Relaxed structures from a DFT study of these cases:
- the sublimation Mn2(C8H19N2)2(NEt2)2(s) → Mn2(C8H19N2)2(NEt2)2(g) (C8H19N2 has SMILES CC[N-]C(C)(C)CN(C)C); molecular crystal, 2 formula units per primitive cell
- the sublimation 1/2 Mn2(C8H19N2)2(NEt2)2(s) → MnC12H29N3(g) (C8H19N2 has SMILES CC[N-]C(C)(C)CN(C)C); molecular crystal, 2 formula units per primitive cell
- solid Mn2(C8H19N2)2(NEt2)2 (C8H19N2 has SMILES CC[N-]C(C)(C)CN(C)C); molecular crystal, 2 formula units per primitive cell
- gaseous Mn2(C8H19N2)2(NEt2)2 (C8H19N2 has SMILES CC[N-]C(C)(C)CN(C)C); 2 formula units per primitive cell
- gaseous MnC12H29N3, the monomer of Mn2(C8H19N2)2(NEt2)2 (C8H19N2 has SMILES CC[N-]C(C)(C)CN(C)C); 2 formula units per primitive cell

They can include metastable forms, forms that only their symmetry keeps from distorting, and reference structures, such as a clean host or a free molecule. Many lattices were held, and may come from another functional.

The crystal (MnC12H29N3), relaxed in rev-vdW-DF2 with the lattice free:
{"group": "P-1", "cell": {"a": 9.577, "b": 11.532, "c": 13.224, "alpha": 95.66, "beta": 92.16, "gamma": 91.64}, "sites": [["C", "2i", 0.0181, 0.7841, 0.1844], ["C", "2i", 0.0857, 0.5728, 0.7331], ["C", "2i", 0.0923, 0.3088, 0.5262], ["C", "2i", 0.1382, 0.8131, 0.1173], ["C", "2i", 0.1401, 0.9694, 0.6088], ["C", "2i", 0.1453, 0.9418, 0.9271], ["C", "2i", 0.1595, 0.7505, 0.8339], ["C", "2i", 0.1958, 0.8171, 0.939], ["C", "2i", 0.214, 0.4906, 0.145], ["C", "2i", 0.2226, 0.2171, 0.3871], ["C", "2i", 0.2405, 0.3738, 0.9831], ["C", "2i", 0.2435, 0.2905, 0.491], ["C", "2i", 0.261, 0.2576, 0.0275], ["C", "2i", 0.277, 0.7195, 0.427], ["C", "2i", 0.2797, 0.8516, 0.4216], ["C", "2i", 0.2823, 0.9118, 0.6035], ["C", "2i", 0.3003, 0.074, 0.2594], ["C", "2i", 0.3048, 0.5784, 0.8249], ["C", "2i", 0.3085, 0.4137, 0.4819], ["C", "2i", 0.3507, 0.2792, 0.6598], ["C", "2i", 0.3555, 0.8303, 0.9644], ["C", "2i", 0.3576, 0.5524, 0.1465], ["C", "2i", 0.3933, 0.195, 0.7369], ["C", "2i", 0.4505, 0.2409, 0.3121], ["H", "2i", 0.0041, 0.6888, 0.1858], ["H", "2i", 0.0214, 0.3957, 0.2687], ["H", "2i", 0.0291, 0.3506, 0.4693], ["H", "2i", 0.0316, 0.9403, 0.9108], ["H", "2i", 0.0381, 0.8224, 0.2636], ["H", "2i", 0.0412, 0.2247, 0.5381], ["H", "2i", 0.0509, 0.7715, 0.8133], ["H", "2i", 0.0652, 0.9289, 0.5496], ["H", "2i", 0.0808, 0.1827, 0.8445], ["H", "2i", 0.0815, 0.4771, 0.7296], ["H", "2i", 0.0911, 0.3656, 0.5979], ["H", "2i", 0.0946, 0.9605, 0.6833], ["H", "2i", 0.1392, 0.5987, 0.6652], ["H", "2i", 0.1418, 0.5499, 0.1857], ["H", "2i", 0.1446, 0.9095, 0.1182], ["H", "2i", 0.1447, 0.147, 0.3962], ["H", "2i", 0.1534, 0.0628, 0.5988], ["H", "2i", 0.1581, 0.217, 0.0401], ["H", "2i", 0.169, 0.0012, 0.9962], ["H", "2i", 0.1705, 0.8807, 0.4129], ["H", "2i", 0.1791, 0.2715, 0.3293], ["H", "2i", 0.1915, 0.3563, 0.9062], ["H", "2i", 0.1981, 0.9795, 0.8644], ["H", "2i", 0.2188, 0.6933, 0.4918], ["H", "2i", 0.2216, 0.0125, 0.2834], ["H", "2i", 0.2225, 0.4143, 0.19], ["H", "2i", 0.2255, 0.6747, 0.3573], ["H", "2i", 0.2274, 0.782, 0.7754], ["H", "2i", 0.2384, 0.7901, 0.1561], ["H", "2i", 0.2534, 0.1197, 0.1971], ["H", "2i", 0.2552, 0.3224, 0.6883], ["H", "2i", 0.2552, 0.4566, 0.4208], ["H", "2i", 0.2685, 0.8191, 0.6181], ["H", "2i", 0.2974, 0.4697, 0.5535], ["H", "2i", 0.301, 0.4829, 0.8113], ["H", "2i", 0.3061, 0.1339, 0.7485], ["H", "2i", 0.3176, 0.1975, 0.9746], ["H", "2i", 0.3231, 0.2691, 0.0998], ["H", "2i", 0.3308, 0.8698, 0.3514], ["H", "2i", 0.3448, 0.4147, 0.9731], ["H", "2i", 0.3513, 0.9534, 0.6665], ["H", "2i", 0.3519, 0.6295, 0.1036], ["H", "2i", 0.3616, 0.604, 0.8975], ["H", "2i", 0.3617, 0.6136, 0.7625], ["H", "2i", 0.3753, 0.894, 0.0317], ["H", "2i", 0.3846, 0.6886, 0.4339], ["H", "2i", 0.3898, 0.025, 0.2301], ["H", "2i", 0.3938, 0.5814, 0.2254], ["H", "2i", 0.399, 0.3035, 0.2655], ["H", "2i", 0.4015, 0.7482, 0.9824], ["H", "2i", 0.4126, 0.8633, 0.9015], ["H", "2i", 0.4208, 0.4118, 0.4674], ["H", "2i", 0.4252, 0.2426, 0.811], ["H", "2i", 0.4324, 0.3512, 0.6637], ["H", "2i", 0.4369, 0.4948, 0.1128], ["H", "2i", 0.4736, 0.8075, 0.7343], ["H", "2i", 0.4826, 0.1433, 0.7105], ["H", "2i", 0.493, 0.7107, 0.6224], ["Mn", "2i", 0.0615, 0.5902, 0.9733], ["Mn", "2i", 0.429, 0.0888, 0.4895], ["N", "2i", 0.1196, 0.7577, 0.0141], ["N", "2i", 0.1515, 0.4552, 0.0427], ["N", "2i", 0.1612, 0.6212, 0.8277], ["N", "2i", 0.3259, 0.2222, 0.5579], ["N", "2i", 0.3472, 0.1576, 0.3468], ["N", "2i", 0.3546, 0.9207, 0.5078]]}

A free molecule (24 C, 58 H, 2 Mn and 6 N atoms), relaxed in rev-vdW-DF2:
90
pbc="F F F"
H 3.98 2.112 1.714
H 2.54 1.61 0.792
H 4.083 0.757 0.547
H -3.98 -2.112 -1.714
H -2.54 -1.61 -0.792
H -4.083 -0.757 -0.547
H 3.131 -1.407 4.615
H 2.258 -2.952 4.684
H 1.371 -1.418 4.447
H 4.094 -2.813 1.356
H 3.993 -3.685 2.917
H 4.661 -2.044 2.861
H -3.131 1.407 -4.615
H -2.258 2.952 -4.684
H -1.371 1.418 -4.447
H -4.094 2.813 -1.356
H -3.993 3.685 -2.917
H -4.661 2.044 -2.861
H 0.352 2.485 4.008
H -1.165 1.563 4.021
H 0.387 0.722 3.731
H -4.22 0.954 1.851
H -3.064 2.272 2.132
H -3.313 1.641 0.471
H -0.352 -2.485 -4.008
H 1.165 -1.563 -4.021
H -0.387 -0.722 -3.731
H 4.22 -0.954 -1.851
H 3.064 -2.272 -2.132
H 3.313 -1.641 -0.471
H 4.027 -0.106 2.853
H 2.581 0.828 3.233
H -4.027 0.106 -2.853
H -2.581 -0.828 -3.233
H -0.595 -4.689 1.392
H 0.076 -3.852 -0.045
H -1.521 -3.372 0.6
H -0.332 -1.699 3.541
H -0.624 -3.473 3.58
H -1.724 -2.384 2.671
H 0.595 4.689 -1.392
H -0.076 3.852 0.045
H 1.521 3.372 -0.6
H 0.332 1.699 -3.541
H 0.624 3.473 -3.58
H 1.724 2.384 -2.671
H 1.95 -3.452 1.062
H 1.484 -4.067 2.674
H -1.95 3.452 -1.062
H -1.484 4.067 -2.674
H 0.703 2.13 1.634
H -0.924 2.787 1.861
H -2.425 -0.588 1.168
H -2.107 0.027 2.793
H -0.703 -2.13 -1.634
H 0.924 -2.787 -1.861
H 2.425 0.588 -1.168
H 2.107 -0.027 -2.793
N 2.267 -0.852 1.93
N -2.267 0.852 -1.93
C 3.445 1.24 1.304
C -3.445 -1.24 -1.304
C 2.286 -1.967 4.187
C 3.89 -2.699 2.432
C -2.286 1.967 -4.187
C -3.89 2.699 -2.432
C -0.181 1.645 3.535
C -3.247 1.365 1.535
C 0.181 -1.645 -3.535
C 3.247 -1.365 -1.535
C 3.076 0.254 2.412
C -3.076 -0.254 -2.412
C 2.471 -2.108 2.652
C -2.471 2.108 -2.652
C -0.511 -3.713 0.871
C -0.678 -2.557 2.956
C 0.511 3.713 -0.871
C 0.678 2.557 -2.956
C 1.521 -3.159 2.034
C -1.521 3.159 -2.034
C -0.297 1.883 2.025
C -2.145 0.32 1.725
C 0.297 -1.883 -2.025
C 2.145 -0.32 -1.725
N 0.136 -2.708 1.735
N -0.136 2.708 -1.735
N -0.811 0.739 1.251
N 0.811 -0.739 -1.251
Mn 0.604 -0.71 0.828
Mn -0.604 0.71 -0.828

A free molecule (24 C, 58 H, 2 Mn and 6 N atoms), relaxed in rev-vdW-DF2:
90
pbc="F F F"
H 2.429 1.656 0.991
H 3.787 2.219 1.998
H 2.192 1.908 2.74
H -3.787 -2.219 -1.998
H -2.192 -1.908 -2.74
H -2.429 -1.656 -0.991
H 2.375 -3.023 4.745
H 1.361 -1.559 4.573
H 3.12 -1.413 4.683
H 3.927 -3.735 2.861
H 4.639 -2.111 2.929
H 4.057 -2.757 1.372
H -3.12 1.413 -4.683
H -2.375 3.023 -4.745
H -1.361 1.559 -4.573
H -4.057 2.757 -1.372
H -3.927 3.735 -2.861
H -4.639 2.111 -2.929
H -0.247 2.643 3.921
H -1.551 1.44 3.876
H 0.149 0.916 3.676
H -3.443 1.418 0.216
H -4.422 0.536 1.428
H -3.463 1.944 1.927
H -0.149 -0.916 -3.676
H 0.247 -2.643 -3.921
H 1.551 -1.44 -3.876
H 4.422 -0.536 -1.428
H 3.463 -1.944 -1.927
H 3.443 -1.418 -0.216
H 4.178 -0.125 1.572
H 3.734 0.069 3.272
H -4.178 0.125 -1.572
H -3.734 -0.069 -3.272
H -0.695 -4.621 1.504
H -0.005 -3.823 0.055
H -1.585 -3.287 0.7
H -0.343 -1.6 3.603
H -0.614 -3.376 3.702
H -1.747 -2.329 2.787
H 0.695 4.621 -1.504
H 0.005 3.823 -0.055
H 1.585 3.287 -0.7
H 0.343 1.6 -3.603
H 0.614 3.376 -3.702
H 1.747 2.329 -2.787
H 1.89 -3.439 1.129
H 1.416 -4.055 2.74
H -1.89 3.439 -1.129
H -1.416 4.055 -2.74
H 0.307 2.281 1.563
H -1.405 2.7 1.699
H -2.44 -0.792 0.936
H -2.312 -0.171 2.586
H -0.307 -2.281 -1.563
H 1.405 -2.7 -1.699
H 2.44 0.792 -0.936
H 2.312 0.171 -2.586
N 2.219 -0.825 2.076
N -2.219 0.825 -2.076
C 2.907 1.556 1.982
C -2.907 -1.556 -1.982
C 2.305 -2.028 4.271
C 3.852 -2.713 2.453
C -2.305 2.028 -4.271
C -3.852 2.713 -2.453
C -0.578 1.71 3.436
C -3.473 1.069 1.258
C 0.578 -1.71 -3.436
C 3.473 -1.069 -1.258
C 3.314 0.11 2.242
C -3.314 -0.11 -2.242
C 2.447 -2.117 2.728
C -2.447 2.117 -2.728
C -0.584 -3.654 0.971
C -0.693 -2.48 3.053
C 0.584 3.654 -0.971
C 0.693 2.48 -3.053
C 1.472 -3.143 2.106
C -1.472 3.143 -2.106
C -0.663 1.902 1.918
C -2.29 0.133 1.52
C 0.663 -1.902 -1.918
C 2.29 -0.133 -1.52
N 0.097 -2.658 1.819
N -0.097 2.658 -1.819
N -0.968 0.679 1.157
N 0.968 -0.679 -1.157
Mn 0.603 -0.657 0.904
Mn -0.603 0.657 -0.904

A free molecule (12 C, 29 H, 1 Mn and 3 N atoms, net moment 5 μB), relaxed in rev-vdW-DF2:
45
pbc="F F F"
H -3.415 -3.907 0.461
H -1.912 -4.265 -0.424
H -1.841 -3.339 1.095
H -0.926 -2.213 -4.398
H -2.459 -1.902 -3.547
H -1.225 -0.626 -3.623
H -1.977 -0.25 3.906
H -1.076 -1.202 2.696
H -2.371 -0.089 2.175
H 2.117 1.899 3.165
H 3.157 2.421 1.827
H 2.714 0.698 2.011
H -0.376 3.597 1.061
H 1.312 4.162 1.254
H 0.427 3.527 2.654
H -3.107 -1.456 0.045
H -3.245 -2.352 -1.467
H 0.338 -2.037 -2.245
H -0.857 -3.328 -2.178
H -1.037 1.858 3.03
H 0.251 0.758 3.549
H 2.186 1.535 -2.803
H 0.396 1.486 -2.669
H 1.308 -0.021 -2.961
H 2.606 -0.395 0.368
H 3.535 0.452 -0.914
H 2.575 -1.014 -1.302
H 0.625 2.615 -0.763
H 2.379 2.537 -0.445
N -1.308 -1.602 -1.018
N 0.054 0.954 1.438
Mn -0.398 -0.244 -0.021
C -2.429 -3.501 0.178
C -1.375 -1.713 -3.523
C -1.544 -0.223 2.894
C 2.345 1.729 2.103
C 0.579 3.402 1.573
C -2.576 -2.183 -0.596
C -0.754 -2.221 -2.213
C -0.527 0.905 2.768
C 1.082 1.976 1.239
C 1.323 0.943 -2.435
C 2.602 -0.103 -0.688
C 1.412 2.018 -0.275
N 1.412 0.713 -0.983

A free molecule (12 C, 29 H, 1 Mn and 3 N atoms, net moment 5 μB), relaxed in rev-vdW-DF2:
45
pbc="F F F"
H 2.825 0.454 -1.474
H 3.82 1.91 -1.713
H 2.734 1.802 -0.306
H -2.784 2.254 -2.945
H -2.091 0.704 -2.415
H -2.295 2.041 -1.247
H 0.642 -3.62 -2.475
H 1.509 -2.148 -1.96
H -0.161 -2.031 -2.574
H 0.326 -2.17 3.487
H 1.524 -1.736 2.233
H 0.719 -3.312 2.188
H -2.625 -2.264 1.077
H -2.174 -2.486 2.795
H -1.577 -3.624 1.571
H 1.904 1.982 -3.276
H 1.772 3.294 -2.092
H -0.615 3.419 -2.526
H -0.434 2.114 -3.713
H -0.959 -3.408 -0.617
H 0.7 -3.492 -0.002
H -1.171 2.406 2.642
H -1.976 2.011 1.09
H -0.45 2.934 1.078
H 0.948 1.144 3.229
H 1.544 1.961 1.747
H 1.721 0.197 1.916
H -2.046 -0.109 1.648
H -1.041 -0.214 3.119
N 0.401 1.708 -1.808
N -0.193 -1.563 0.126
Mn 0.092 0.162 -0.691
C 2.834 1.554 -1.375
C -2.026 1.799 -2.289
C 0.526 -2.648 -1.97
C 0.568 -2.245 2.415
C -1.812 -2.566 1.756
C 1.713 2.184 -2.194
C -0.629 2.308 -2.629
C -0.008 -2.835 -0.554
C -0.572 -1.667 1.539
C -1.001 2.127 1.582
C 1.066 1.049 2.13
C -1.015 -0.258 2.009
N -0.236 0.877 1.469
